Computed properties of Na3BaLuSe4 (P-43m)

Na3BaLuSe4 was modelled from Na3CaYSe4 (P-43m; itself a randomly generated crystal) by replacing Y by Lu, then replacing Ca by Ba.

We optimised the atoms and lattice with plane-wave PBEsol in VASP, keeping the symmetry. We then ran the hybrid HSE06@PBE (GPAW) on the result. For comparison we relaxed it with the machine-learned potential SevenNet-0 and r2SCAN (GPAW).

Computing times, on virtual CPUs of a shared server
Method | k-points | One run
PBEsol (VASP) | 4×4×4 | not given
r2SCAN (GPAW) | 4×4×4 | 3.1 min on 6 CPUs
HSE06@PBE (GPAW) | 2×2×2 | 76 s on 2 CPUs
SevenNet-0 | n/a | under 1 s on 1 CPU
One run is the wall time to compute the 9-atom cell from scratch, at fixed geometry with those k-points, plus any analysis of its bands, orbitals and charges, which differs between methods.

The crystal is cubic, P-43m (No. 215), with a = 6.643 Å. Its sites are Na 3d (0, 0, 1/2); Ba 1a (0, 0, 0); Se 4e (0.266, 0.266, 0.734); Lu 1b (1/2, 1/2, 1/2). Lu has 4 Se at 2.69 Å.

Property | Method and value
Band gap (eV) | PBEsol gives 2.28, HSE06@PBE gives 3.25, r2SCAN gives 2.86
Formation energy (eV/atom) | PBEsol gives −1.169, SevenNet-0 gives −1.241, r2SCAN gives −1.425
Volume per atom (Å³) | PBEsol gives 32.57, SevenNet-0 gives 34.64, r2SCAN gives 33.25
Mean static permittivity | PBEsol gives 7.6
Bulk modulus (GPa) | PBEsol gives 34, SevenNet-0 gives 24
Harmonic-mean electron mass (m_e) | PBEsol gives 0.303, r2SCAN gives 0.324
Harmonic-mean hole mass (m_e) | PBEsol gives 1.16, r2SCAN gives 1.27
Mean electronic permittivity | PBEsol gives 4.41
Shear modulus (GPa) | PBEsol gives 7, SevenNet-0 gives 9
Highest TO phonon at Γ (cm⁻¹) | PBEsol gives 223, SevenNet-0 gives 204

In PBEsol the gap is indirect; the valence edge is mainly Se p; the conduction edge is mainly Se s and Na s.

At 0 K, PBEsol finds no imaginary vibration at the zone centre.